Relaxed point defects in BeGaPSe (R3m)

Each is one defect in a periodic cell, named by the atoms that it adds and removes. Nearby atoms may have rearranged, and its site needn't be the most stable one. Unless it was free, the lattice is the bulk crystal's, which may come from another functional.

Si in place of one P atom (Be12Ga12P11Se12Si, charge +1, atomic moments summing to 1.2 μB), loosely relaxed in r2SCAN:
48
Lattice="-7.5563 2.1813 -6.1352 -1.8891 -7.6346 -6.1352 -9.4454 1.0907 6.1352" pbc="T T T"
Si -9.42 -5.44 -10.072
Ga -9.5 -3.214 -9.303
Se -3.773 -6.54 -6.799
Se -13.224 -3.272 -6.809
Se -9.452 -3.272 -6.814
Se -5.673 -3.277 -6.819
Se -7.549 -0.001 -6.803
Be -15.102 -4.373 -6.088
Be -7.564 -4.368 -6.097
Be -11.336 -4.349 -6.081
Be -3.78 -4.347 -6.084
Be -13.227 -1.093 -6.082
Be -9.454 -1.084 -6.082
Be -5.654 -1.104 -6.084
P -15.102 -4.359 -3.937
P -7.558 -4.362 -3.939
P -11.325 -4.343 -3.923
P -3.805 -4.326 -3.937
P -16.994 -1.089 -3.938
P -13.22 -1.087 -3.93
P -9.432 -1.088 -3.929
P -5.652 -1.13 -3.938
P -11.326 2.195 -3.926
Ga -13.217 -5.451 -3.163
Ga -9.446 -5.455 -3.177
Ga -5.64 1.016 -3.167
Ga -5.676 -5.439 -3.147
Ga -15.123 -2.188 -3.148
Ga -11.343 -2.171 -3.139
Ga -7.553 -2.191 -3.147
Ga -3.772 -2.174 -3.142
Ga -13.22 1.081 -3.139
Ga -9.493 1.064 -3.089
Se -9.435 -5.451 -0.68
Se -11.333 -2.176 -0.673
Se -7.556 -2.183 -0.675
Se -3.783 -2.185 -0.674
Se -13.217 1.086 -0.673
Se -5.668 1.082 -0.678
Se -9.439 1.093 -0.636
Be -9.447 -3.262 0.047
Be -11.342 -0.006 0.06
Be -7.543 -0.011 0.054
Be -3.774 -0.014 0.055
P -11.324 0.005 2.21
P -7.536 -0.004 2.211
Ga -9.441 -1.092 2.969
Be -9.423 1.1 6.021

Si in place of one P atom (Be12Ga12P11Se12Si, atomic moments summing to 0.6 μB), loosely relaxed in r2SCAN:
48
Lattice="-7.5563 2.1813 -6.1352 -1.8891 -7.6346 -6.1352 -9.4454 1.0907 6.1352" pbc="T T T"
Si -9.423 -5.442 -10.101
Ga -9.447 -3.282 -9.269
Se -3.798 -6.54 -6.837
Se -13.227 -3.274 -6.807
Se -9.439 -3.26 -6.787
Se -5.67 -3.275 -6.81
Se -7.563 -0.023 -6.839
Be -15.121 -4.364 -6.079
Be -11.326 -4.355 -6.082
Be -7.558 -4.365 -6.066
Be -3.777 -4.363 -6.076
Be -13.222 -1.09 -6.088
Be -9.451 -1.096 -6.073
Be -5.666 -1.091 -6.076
P -15.095 -4.36 -3.934
P -11.319 -4.357 -3.932
P -7.543 -4.356 -3.913
P -3.76 -4.346 -3.926
P -16.992 -1.084 -3.933
P -13.216 -1.084 -3.937
P -9.44 -1.103 -3.923
P -5.644 -1.087 -3.927
P -11.345 2.193 -3.925
Ga -9.436 -5.451 -3.155
Ga -13.219 -5.446 -3.172
Ga -5.647 -5.439 -3.152
Ga -15.113 -2.184 -3.157
Ga -7.535 -2.172 -3.151
Ga -3.777 -2.181 -3.164
Ga -9.49 1.068 -3.161
Ga -11.344 -2.184 -3.15
Ga -13.233 1.088 -3.149
Ga -5.671 1.093 -3.139
Se -9.468 -5.468 -0.67
Se -11.33 -2.179 -0.677
Se -7.56 -2.184 -0.672
Se -3.777 -2.181 -0.677
Se -13.219 1.092 -0.676
Se -9.431 1.099 -0.676
Se -5.653 1.089 -0.655
Be -11.329 0.002 0.05
Be -0.055 -0.035 -0.046
Be -9.451 -3.281 0.058
Be -7.545 0.002 0.05
Be -3.786 -0.003 0.06
P -11.322 0.007 2.197
P -7.547 0.008 2.199
Ga -9.438 -1.097 2.96

Si in place of one P atom (Be24Ga24P23Se24Si, charge -1), relaxed in r2SCAN:
96
Lattice="11.3345 6.544 0 11.3345 -6.544 0 -3.7782 4.3626 -12.2704" pbc="T T T"
Be 1.892 1.092 -12.203
Be 5.669 1.091 -12.197
Be 9.448 1.092 -12.199
Be 13.23 1.094 -12.205
Be 0.003 4.362 -12.2
Be 3.781 4.365 -12.205
Be 7.557 4.364 -12.203
Be 11.337 4.364 -12.207
Be 15.117 4.368 -12.198
Be 5.67 7.636 -12.198
Be 9.444 7.635 -12.198
Si 7.558 -2.177 -10.116
P 1.897 1.09 -10.058
P 5.678 1.113 -10.052
P 9.443 1.115 -10.054
P 13.216 1.087 -10.058
P 0.015 4.348 -10.056
P 3.779 4.364 -10.06
P 7.56 4.372 -10.059
P 11.338 4.364 -10.062
P 15.103 4.35 -10.054
P 5.647 7.632 -10.052
P 9.466 7.634 -10.053
Ga 3.8 -0.008 -9.307
Ga 7.565 -0.024 -9.289
Ga 11.32 -0.011 -9.303
Ga -1.909 3.288 -9.291
Ga 1.9 3.273 -9.295
Ga 5.67 3.282 -9.297
Ga 9.454 3.283 -9.295
Ga 13.222 3.271 -9.298
Ga 17.031 3.286 -9.291
Ga 3.776 6.537 -9.296
Ga 11.342 6.539 -9.298
Ga 7.56 6.564 -9.307
Se 9.462 -3.285 -6.785
Se 3.784 0 -6.816
Se 7.556 0.023 -6.781
Se 11.33 -0.006 -6.81
Se 15.111 0 -6.808
Se 1.895 3.267 -6.808
Se 5.673 3.28 -6.811
Se 9.447 3.28 -6.807
Se 13.221 3.271 -6.809
Se 16.98 3.264 -6.788
Se 11.34 6.544 -6.811
Se 7.557 6.553 -6.816
Be 5.677 -1.094 -6.076
Be 9.436 -1.099 -6.077
Be 13.224 -1.092 -6.078
Be 0.004 2.182 -6.064
Be 3.79 2.181 -6.083
Be 7.561 2.185 -6.065
Be 11.335 2.174 -6.085
Be 15.112 2.182 -6.063
Be 18.887 2.195 -6.081
Be 5.674 5.46 -6.076
Be 9.446 5.461 -6.077
Be 13.232 5.454 -6.077
P 11.347 -4.366 -3.918
P 5.667 -1.085 -3.924
P 9.448 -1.094 -3.925
P 13.225 -1.094 -3.928
P 17.007 -1.082 -3.925
P 3.791 2.187 -3.937
P 7.563 2.193 -3.917
P 11.333 2.174 -3.938
P 15.102 2.181 -3.915
P 18.886 2.188 -3.934
P 9.449 5.46 -3.928
P 13.229 5.455 -3.928
Ga 7.557 -2.179 -3.15
Ga 15.121 -2.18 -3.153
Ga 20.776 1.102 -3.155
Ga 11.34 4.351 -3.159
Ga 11.338 -2.186 -3.146
Ga 1.911 1.095 -3.146
Ga 5.677 1.095 -3.149
Ga 9.449 1.086 -3.15
Ga 13.22 1.085 -3.145
Ga 17.003 1.099 -3.149
Ga 7.564 4.371 -3.143
Ga 15.118 4.364 -3.145
Se 7.556 -2.178 -0.673
Se 11.334 -2.18 -0.67
Se 15.115 -2.18 -0.675
Se 1.906 1.098 -0.691
Se 5.669 1.094 -0.672
Se 9.446 1.09 -0.675
Se 13.222 1.087 -0.673
Se 17.002 1.093 -0.674
Se 20.77 1.101 -0.698
Se 11.335 4.347 -0.701
Se 7.56 4.369 -0.67
Se 15.113 4.361 -0.669
Be 11.335 6.544 -0.015
